Relaxed surfaces of Ga2GeSe (I-42d)

Miller indices refer to the conventional cell with roughly a = 5.8 Å, c = 11.7 Å. A slab's termination, or an adsorbate's site, needn't be the most stable one. Unless it was free, the lattice is the bulk crystal's, which may come from another functional.

A (110) slab (12 Ga, 6 Ge and 6 Se atoms), relaxed in r2SCAN:
24
Lattice="7.066 0 0 -2.4223 6.6378 0 0 0 24.2414" pbc="T T F"
Ge -1.109 3.128 6.56
Se 3.513 0.058 7.07
Ga -0.979 5.405 7.477
Ga 3.805 2.521 7.558
Ga -0.057 2.647 8.776
Se 7.006 0.055 9.029
Ge 2.226 3.4 9.15
Ga 2.18 5.821 9.167
Se 5.762 3.362 11.012
Ge 3.476 0.061 11.13
Ga 3.336 2.483 11.11
Ga -1.243 5.908 11.185
Ge 7.009 0.061 13.111
Ga -0.197 2.483 13.132
Ga 2.29 5.908 13.056
Se 2.229 3.362 13.23
Ge 5.759 3.4 15.092
Ga -1.353 5.821 15.074
Se 3.473 0.055 15.212
Ga 3.476 2.647 15.465
Ga 0.272 2.521 16.683
Ga 2.554 5.405 16.765
Se -0.02 0.058 17.172
Ge 2.424 3.128 17.681

A (102) slab (24 Ga, 12 Ge and 12 Se atoms), relaxed in r2SCAN:
48
Lattice="5.7282 0 0 0 16.2891 0 0 0 24.2964" pbc="T T F"
Ge 3.02 10.196 6.54
Ge 3.089 6.112 6.63
Se 2.865 14.307 7
Se 2.865 2.027 7.053
Ga 1.872 8.186 7.359
Ga 1.705 12.026 7.469
Ga 1.805 4.272 7.556
Ga 1.658 16.278 7.681
Ga 4.191 10.223 8.723
Ga 3.982 6.151 8.963
Ge 5.618 12.177 9.032
Ga 4.346 14.231 9.02
Se 5.649 8.138 9.071
Ge 5.558 0.022 9.205
Ga 4.192 2.017 9.227
Se 5.631 4.086 9.177
Se 2.778 10.183 11.025
Ga 1.354 0.124 11.126
Ge 2.784 6.142 11.091
Ga 1.22 12.186 11.078
Se 2.771 14.265 11.087
Ge 2.773 2.087 11.191
Ga 1.32 8.075 11.23
Ga 1.45 4.121 11.261
Ga 4.314 10.198 13.035
Ga 4.184 6.243 13.067
Ge 5.637 12.231 13.106
Se 5.635 0.053 13.21
Ga 4.084 2.132 13.219
Ge 5.648 8.176 13.206
Ga 4.218 14.195 13.17
Se 5.642 4.135 13.272
Se 2.767 10.233 15.119
Ga 1.327 12.301 15.069
Ge 2.694 14.296 15.091
Se 2.785 6.181 15.225
Ga 1.482 0.088 15.276
Ge 2.754 2.141 15.264
Ga 1.118 8.167 15.333
Ga 1.327 4.095 15.573
Ga 4.522 14.33 16.615
Ga 4.669 10.046 16.74
Ga 4.57 2.292 16.828
Ga 4.736 6.132 16.938
Se 0.001 12.292 17.243
Se 0.001 0.011 17.296
Ge 0.225 8.206 17.667
Ge 0.156 4.122 17.756

A (211) slab (20 Ga, 10 Ge and 10 Se atoms), relaxed in r2SCAN with the first 14 atoms held:
40
Lattice="7.066 0 0 0.1005 10.749 0 0 0 26.0253" pbc="T T F"
Ga 4.769 10.091 10.98
Ge 5.955 5.385 11.347
Ga 3.659 6.12 11.552
Ge 4.744 1.548 11.972
Ga 2.447 2.217 12.339
Se 3.633 8.46 12.598
Ga 1.236 9.262 13.019
Se 2.422 4.622 13.223
Ga 7.091 5.49 13.482
Ge 1.211 0.785 13.848
Ga 5.98 1.52 14.053
Ge 0.1 7.696 14.474
Ga 4.87 8.365 14.841
Se 5.955 3.859 15.099
Ge 6.977 10.017 6.771
Se 6.175 7.615 7.515
Ga 5.007 0.517 7.771
Se 4.838 2.986 8.105
Ga 3.912 7.784 8.353
Ge 3.421 10.031 8.917
Ga 1.068 10.559 8.934
Ga 2.75 3.816 9.009
Ge 2.416 6.182 9.397
Ga 7.116 6.864 9.745
Se 1.146 2.237 9.993
Ga 5.851 3.118 10.484
Se 7.135 9.178 10.785
Ga 3.62 4.701 15.627
Se 4.739 0.022 15.662
Ga 2.308 0.834 16.015
Ge 3.655 7.001 16.463
Ga 1.343 7.693 16.581
Ge 2.301 3.115 16.963
Ga 7.018 3.717 17.571
Se 1.475 9.957 17.628
Ga 5.405 7.908 17.95
Ga 6.103 10.488 17.991
Se 0.134 6.249 18.302
Ga 4.066 2.611 18.489
Ge 6.181 1.971 19.325

A (101) slab (12 Ga, 6 Ge and 6 Se atoms), relaxed in r2SCAN with the first 10 atoms held:
24
Lattice="5.7282 0 0 -2.8641 6.4595 0 0 0 28.5901" pbc="T T F"
Ga -1.432 4.637 11.351
Se 0 2.65 12.104
Ga 4.172 0.717 12.746
Se 2.864 5.245 13.388
Ga 1.432 3.257 14.141
Ge 2.864 1.38 14.671
Ga -1.308 5.907 15.313
Ge 0 3.975 15.955
Ga 4.296 2.097 16.486
Se 0 0.11 17.239
Se 0.227 5.08 6.953
Ga -1.019 3.509 8.144
Se 0.057 1.304 8.178
Ga 1.436 5.862 8.897
Ge 2.803 3.947 9.562
Ga 1.557 1.911 10.06
Ge 2.902 0.027 10.812
Ga 1.311 4.669 17.856
Se 2.86 2.658 18.587
Ga 1.304 0.712 19.342
Ge -0.118 5.223 19.793
Ga -1.028 2.997 20.247
Ga 1.533 6.379 21.047
Ge 0.363 1.489 21.575
